Relaxed point defects in InOF (Pmmn)

Each is one defect in a periodic cell, named by the atoms that it adds and removes. Nearby atoms may have rearranged, and its site needn't be the most stable one. Unless it was free, the lattice is the bulk crystal's, which may come from another functional.

Zn in place of one In atom (F20In19O20Zn, charge -1), loosely relaxed in r2SCAN+rVV10:
60
Lattice="-6.7877 4.0381 5.577 -6.7877 4.0381 -5.577 -3.3938 -8.0762 5.577" pbc="T T T"
F -7.669 0.988 -3.227
F -5.929 2.848 -2.339
F -9.342 3.02 -2.347
In -7.63 3.014 -1.054
In -7.653 -1.027 -1.008
In -11.032 3.029 -1.017
O -11.032 1.009 -0.421
O -7.628 1.003 -0.416
O -4.213 1.013 -0.407
O -11.031 5.047 -0.418
O -9.335 -1.049 0.423
O -5.934 -1.003 0.441
O -2.552 -1.016 0.441
O -9.323 3.005 0.427
O -5.93 3.035 0.409
O -12.725 7.103 0.424
Zn -9.33 -3.031 0.902
In -9.324 0.96 1.046
In -5.911 1.016 1.033
In -9.33 5.029 1.025
In -6.014 -3.033 1.055
In -2.47 1.014 1.058
In -12.737 5.096 1.051
F -10.952 -3.037 2.316
F -7.714 -3.032 2.312
F -4.274 -3.017 2.349
F -7.605 1.024 2.349
F -11.047 1.052 2.347
F -11.011 5 2.35
F -4.211 0.993 2.351
F -5.926 -5.042 3.224
F -12.746 -1.019 3.224
F -5.936 -1.009 3.231
F -9.346 -0.839 3.239
F -12.734 3.039 3.245
F -9.328 3.018 3.244
F -5.934 3.006 3.207
In -7.624 -5.049 4.529
In -11.045 -1.009 4.529
In -7.646 -0.994 4.527
In -4.225 -5.065 4.57
In -14.444 -0.994 4.572
In -11.031 3.029 4.565
In -7.621 3.045 4.57
O -4.262 -7.067 5.125
O -11.033 -3.04 5.135
O -7.637 -3.019 5.134
O -14.406 1.008 5.123
O -11.06 1.005 5.168
O -7.646 1.016 5.163
O -5.948 -5.033 6.007
O -12.718 -1.026 6.008
O -9.344 -1.017 5.987
O -5.951 -0.987 6.005
In -9.333 -3.029 6.594
In -5.943 -3.012 6.601
In -9.363 1.002 6.609
F -11.022 -3.043 7.911
F -7.643 -3.015 7.91
F -9.342 -0.989 8.784

Zn in place of one In atom (F20In19O20Zn, charge +1), loosely relaxed in r2SCAN+rVV10:
60
Lattice="-6.7877 4.0381 5.577 -6.7877 4.0381 -5.577 -3.3938 -8.0762 5.577" pbc="T T T"
F -9.313 2.911 -2.323
F -6.081 2.937 -2.343
In -7.506 -0.758 -1.33
In -11.007 2.948 -1.025
In -7.685 3.081 -0.951
O -4.243 1.041 -0.456
O -11.043 5.038 -0.458
O -7.782 1.026 -0.273
O -10.806 0.848 -0.241
O -8.704 -1.912 0.199
O -5.962 -0.948 0.311
O -5.959 3.057 0.402
O -2.538 -1.015 0.472
O -9.369 3.129 0.479
O -12.715 7.059 0.452
In -5.916 1.038 1.006
In -2.566 1.04 1.044
In -12.689 4.997 1.022
In -9.349 5.195 0.994
In -6.006 -2.908 1.101
Zn -9.524 -3.332 1.297
In -9.305 1.218 1.311
F -7.703 -3.256 2.323
F -4.26 0.939 2.349
F -11.001 5.176 2.348
F -4.261 -2.996 2.39
F -11.091 -2.891 2.406
F -11.094 0.93 2.434
F -7.516 0.958 2.433
F -14.381 4.809 2.412
F -9.324 -0.824 3.109
F -12.525 3.105 3.106
F -5.895 -5.032 3.191
F -5.94 -1.195 3.194
F -12.866 -0.885 3.202
F -9.289 2.798 3.216
F -5.963 3.131 3.226
In -7.663 -5.02 4.425
In -4.25 -5.148 4.532
In -7.647 -0.998 4.504
In -11.074 -0.923 4.455
In -14.507 -0.978 4.583
In -10.972 3.037 4.586
In -7.62 3.033 4.617
O -14.471 1.245 5.023
O -7.659 -3.024 5.121
O -11.076 -2.942 5.137
O -4.305 -7.083 5.214
O -11.06 1.043 5.209
O -7.618 0.999 5.218
O -5.977 -5.037 5.943
O -5.888 -1.075 5.931
O -9.36 -0.988 5.923
O -12.818 -0.867 5.925
In -5.949 -3.072 6.598
In -9.348 -2.988 6.576
In -9.354 0.989 6.646
F -11.046 -2.964 7.906
F -7.642 -2.777 7.896
F -9.378 -0.906 8.817

Zn in place of one In atom (F20In19O20Zn, charge +3), loosely relaxed in r2SCAN+rVV10:
60
Lattice="-6.7877 4.0381 5.577 -6.7877 4.0381 -5.577 -3.3938 -8.0762 5.577" pbc="T T T"
F -7.566 0.874 -3.131
F -9.299 2.975 -2.304
F -6.081 3.033 -2.282
In -7.473 -0.809 -1.353
In -10.977 2.939 -0.984
In -7.728 3.016 -0.845
O -4.27 0.955 -0.354
O -11.023 5.02 -0.441
O -10.811 0.848 -0.232
O -7.83 0.919 -0.212
O -9.356 -2.456 0.032
O -6.028 -1.091 0.267
O -2.371 -0.909 0.427
O -5.997 2.995 0.457
O -12.692 6.972 0.452
O -9.373 3.098 0.556
In -5.976 0.921 1.039
In -12.654 4.896 1.044
In -9.374 5.205 0.963
In -2.596 1.055 1.162
In -5.905 -2.943 1.261
In -9.344 1.169 1.403
Zn -9.372 -3.728 1.735
F -7.787 -2.723 2.236
F -11.035 -2.885 2.305
F -4.315 0.982 2.394
F -10.971 5.328 2.385
F -4.117 -3.148 2.478
F -7.5 0.955 2.496
F -11.186 1.072 2.478
F -6.153 -4.607 3.076
F -5.84 -1.274 3.145
F -9.387 -0.657 3.079
F -12.488 3.285 3.098
F -12.807 -0.99 3.154
F -5.972 3.209 3.198
F -9.233 2.855 3.251
In -4.354 -4.899 4.158
In -7.634 -1.072 4.444
In -14.495 -1.012 4.52
In -11.056 -0.914 4.502
In -7.7 -5.131 4.553
In -10.944 2.998 4.579
In -7.535 2.954 4.615
O -3.787 -6.873 4.878
O -14.936 1.253 4.869
O -7.667 -3.104 5.135
O -11.084 -2.961 5.173
O -7.576 0.933 5.216
O -10.962 1.057 5.32
O -5.86 -5.161 5.782
O -5.901 -1.133 5.891
O -9.316 -1.03 5.895
O -12.868 -0.786 5.881
In -5.93 -3.154 6.544
In -9.347 -3.009 6.617
In -9.238 0.978 6.626
F -7.564 -2.848 7.903
F -11.153 -2.567 7.934
F -9.277 -0.9 8.769

Zn in place of one In atom (F20In19O20Zn, atomic moments summing to 0.9 μB), loosely relaxed in r2SCAN+rVV10:
60
Lattice="-6.7877 4.0381 5.577 -6.7877 4.0381 -5.577 -3.3938 -8.0762 5.577" pbc="T T T"
F -7.681 0.967 -3.2
F -5.954 2.79 -2.345
F -9.35 3.052 -2.342
In -7.641 -1.003 -1.038
In -11.032 3.028 -0.997
In -7.643 3.013 -1.038
O -10.994 0.991 -0.394
O -7.666 0.995 -0.374
O -4.212 1.004 -0.388
O -11.069 5.064 -0.392
O -9.347 -1.08 0.41
O -5.956 -1.011 0.432
O -2.53 -1.009 0.432
O -9.337 3.02 0.436
O -5.943 3.029 0.405
O -12.713 7.132 0.411
Zn -9.332 -3.031 0.823
In -5.91 1.01 1.045
In -9.328 5.053 1.019
In -6.015 -3.031 1.076
In -9.326 0.969 1.097
In -2.469 1.011 1.081
In -12.735 5.085 1.101
F -10.895 -3.033 2.265
F -7.771 -3.031 2.259
F -4.27 -3.039 2.368
F -11.063 1.041 2.361
F -7.594 1.046 2.377
F -4.216 1.014 2.37
F -10.995 5.012 2.363
F -5.95 -5.021 3.201
F -12.721 -1.04 3.2
F -5.929 -1.037 3.236
F -9.323 -0.779 3.233
F -9.334 2.992 3.237
F -5.936 3.023 3.208
F -12.728 3.068 3.237
In -7.643 -5.065 4.525
In -4.246 -5.056 4.523
In -14.422 -1.004 4.525
In -11.027 -0.995 4.523
In -7.633 -0.995 4.541
In -7.633 3.02 4.54
In -11.031 3.029 4.568
O -4.208 -7.074 5.128
O -11.035 -3.029 5.13
O -7.635 -3.031 5.129
O -14.459 1.015 5.124
O -11.062 1.014 5.186
O -7.608 1.023 5.204
O -5.932 -5.055 5.975
O -12.734 -1.005 5.974
O -9.332 -1.012 5.981
O -5.938 -1.003 6.014
In -9.333 -3.029 6.593
In -5.945 -3.036 6.594
In -9.364 1.007 6.62
F -11.03 -3.019 7.917
F -7.635 -3.038 7.916
F -9.34 -1.007 8.784

Zn in place of one In atom (F20In19O20Zn, charge +2, atomic moments summing to 0.9 μB), loosely relaxed in r2SCAN+rVV10:
60
Lattice="-6.7877 4.0381 5.577 -6.7877 4.0381 -5.577 -3.3938 -8.0762 5.577" pbc="T T T"
F -7.565 0.831 -3.154
F -9.259 3.037 -2.298
F -6.074 3.101 -2.323
In -7.474 -0.75 -1.457
In -10.963 2.876 -1.028
In -7.69 3.023 -0.872
O -4.278 0.943 -0.437
O -11.012 4.978 -0.447
O -7.795 0.937 -0.261
O -10.797 0.788 -0.19
O -9.038 -2.171 0.165
O -6.046 -1.113 0.237
O -5.972 2.99 0.433
O -12.703 6.992 0.443
O -2.507 -1.058 0.463
O -9.362 3.075 0.525
In -5.934 0.909 0.993
In -2.556 0.983 1.049
In -12.647 4.909 1.009
In -9.351 5.164 0.987
In -5.874 -2.976 1.268
In -9.322 1.159 1.384
Zn -9.47 -3.596 1.602
F -7.712 -2.947 2.307
F -4.274 0.969 2.339
F -11.073 -2.782 2.377
F -7.473 0.973 2.445
F -10.977 5.368 2.362
F -4.105 -2.906 2.463
F -11.166 1.067 2.487
F -12.455 3.296 3.05
F -5.888 -1.213 3.142
F -9.347 -0.688 3.051
F -2.601 -4.888 3.246
F -5.944 -4.707 3.176
F -12.87 -0.835 3.214
F -9.273 2.766 3.222
F -5.928 3.263 3.234
In -7.669 -5.11 4.499
In -4.301 -5.147 4.478
In -7.629 -1.062 4.453
In -11.07 -0.963 4.455
In -14.501 -1.058 4.573
In -10.967 2.942 4.578
In -7.593 2.993 4.611
O -14.87 1.339 4.898
O -4.409 -7.101 5.083
O -7.675 -3.082 5.134
O -11.084 -2.967 5.161
O -7.57 0.945 5.197
O -11.024 0.977 5.273
O -6.001 -5.094 5.941
O -5.872 -1.137 5.877
O -9.323 -1.039 5.886
O -12.879 -0.843 5.936
In -5.945 -3.121 6.591
In -9.338 -3.028 6.598
In -9.281 0.936 6.613
F -11.063 -2.781 7.905
F -7.591 -2.642 7.923
